Relaxed surfaces of Cr (Pm-3n)

Miller indices refer to the conventional cell with roughly a = 4.5 Å. A slab's termination, or an adsorbate's site, needn't be the most stable one. Unless it was free, the lattice is the bulk crystal's, which may come from another functional.

A (111) slab (Cr64), relaxed in r2SCAN:
64
Lattice="6.3762 0 0 0 11.044 0 0 0 24.6924" pbc="T T F"
Cr 5.771 2.077 7.323
Cr 1.871 3.976 7.352
Cr 5.364 4.713 7.352
Cr 3.168 5.66 7.842
Cr 6.137 0.047 8.018
Cr 1.549 2.05 8.439
Cr 4.057 3.118 8.428
Cr 0.65 5.866 8.431
Cr 3.638 0.476 8.465
Cr 4.907 7.339 8.536
Cr 1.058 8.481 8.572
Cr 3.274 9.193 9.013
Cr 0.013 3.667 9.133
Cr 1.581 0.021 9.696
Cr 2.339 6.912 9.733
Cr 5.598 9.655 9.703
Cr 5.553 1.314 9.767
Cr 2.45 4.18 9.789
Cr 4.752 5.536 9.769
Cr 3.186 1.829 10.367
Cr 0.001 7.369 10.409
Cr 0.802 5.063 11.048
Cr 3.974 7.842 11.037
Cr 1.617 9.239 11.019
Cr 3.979 10.568 11.04
Cr 0.81 2.285 11.052
Cr 4.775 3.651 11.068
Cr 3.193 5.54 11.713
Cr 0.006 11.023 11.702
Cr 2.395 0.466 12.348
Cr 2.39 3.216 12.346
Cr 5.578 5.987 12.346
Cr 1.591 7.373 12.339
Cr 5.583 8.737 12.344
Cr 4.78 1.83 12.354
Cr 0.005 3.663 12.979
Cr 3.194 9.224 12.99
Cr 3.99 4.14 13.645
Cr 1.587 5.552 13.624
Cr 3.998 6.918 13.64
Cr 0.786 1.362 13.655
Cr 0.791 9.679 13.652
Cr 4.805 11.009 13.674
Cr 3.189 1.834 14.284
Cr 6.374 7.375 14.326
Cr 1.564 3.667 14.923
Cr 5.638 5.023 14.903
Cr 2.365 7.89 14.925
Cr 5.527 2.292 14.959
Cr 4.769 9.182 14.997
Cr 2.41 10.593 14.99
Cr 3.202 5.536 15.56
Cr 0.086 0.011 15.68
Cr 4.246 0.722 16.121
Cr 1.719 1.864 16.156
Cr 0.45 8.727 16.227
Cr 3.838 3.337 16.261
Cr 0.869 6.085 16.265
Cr 4.737 7.154 16.254
Cr 2.949 9.156 16.674
Cr 6.356 3.543 16.85
Cr 2.175 4.49 17.341
Cr 5.059 5.228 17.341
Cr 2.583 7.127 17.37

A (321) slab (Cr72), relaxed in r2SCAN with the first 30 atoms held:
72
Lattice="7.8093 0 0 2.6031 9.7399 0 0 0 24.8237" pbc="T T F"
Cr 4.555 5.044 10.454
Cr 3.254 7.479 10.454
Cr 7.158 1.739 10.755
Cr 8.46 6.609 10.755
Cr 5.206 9.044 10.755
Cr 9.111 9.044 10.755
Cr 4.555 0.87 11.056
Cr 3.254 3.305 11.056
Cr 1.952 1.565 11.659
Cr 8.46 4 11.659
Cr 5.857 3.131 11.96
Cr 2.603 5.566 11.96
Cr 6.508 5.566 11.96
Cr 7.158 8.001 11.96
Cr 4.555 7.131 12.261
Cr 3.254 9.566 12.261
Cr 5.857 0.522 12.864
Cr 9.762 7.827 12.864
Cr 3.905 2.087 13.165
Cr 7.809 2.087 13.165
Cr 4.555 4.522 13.165
Cr 5.857 9.392 13.165
Cr 1.952 3.652 13.466
Cr 8.46 6.087 13.466
Cr 7.158 4.348 14.069
Cr 5.857 6.783 14.069
Cr 1.952 1.044 14.37
Cr 3.254 5.913 14.37
Cr 3.905 8.348 14.37
Cr 7.809 8.348 14.37
Cr 3.752 0.084 7.279
Cr 5.866 7.042 7.337
Cr 0.125 0.042 7.357
Cr 4.713 2.336 7.351
Cr 1.872 1.558 7.495
Cr 8.479 4.065 7.639
Cr 7.242 2.408 8.11
Cr 5.771 4.661 8.084
Cr 3.846 6.159 8.286
Cr 7.849 6.285 8.346
Cr 4.75 8.599 8.278
Cr 3.275 3.691 8.356
Cr 5.896 0.563 8.706
Cr 9.815 7.867 8.703
Cr 3.212 1.18 9.236
Cr 7.225 8.542 9.222
Cr 0.658 0.33 9.491
Cr 1.969 5.202 9.523
Cr 1.28 2.795 9.602
Cr 5.2 2.786 9.573
Cr 7.128 4.402 9.861
Cr 5.846 6.762 9.877
Cr 7.194 0.177 14.676
Cr 5.885 2.569 14.661
Cr 4.555 0.823 15.263
Cr 3.302 3.249 15.269
Cr 8.36 2.472 15.589
Cr 1.307 4.878 15.622
Cr 5.246 4.855 15.616
Cr 9.766 7.405 15.724
Cr 5.771 8.804 15.805
Cr 7.206 6.521 15.914
Cr 4.474 7.065 16.409
Cr 3.235 9.567 16.46
Cr 8.203 8.914 16.641
Cr 6.956 4.066 16.717
Cr 2.612 1.38 16.753
Cr 6.664 1.377 16.793
Cr 4.624 2.738 16.934
Cr 3.328 5.329 16.898
Cr 1.73 3.243 17.327
Cr 8.823 6.193 17.372
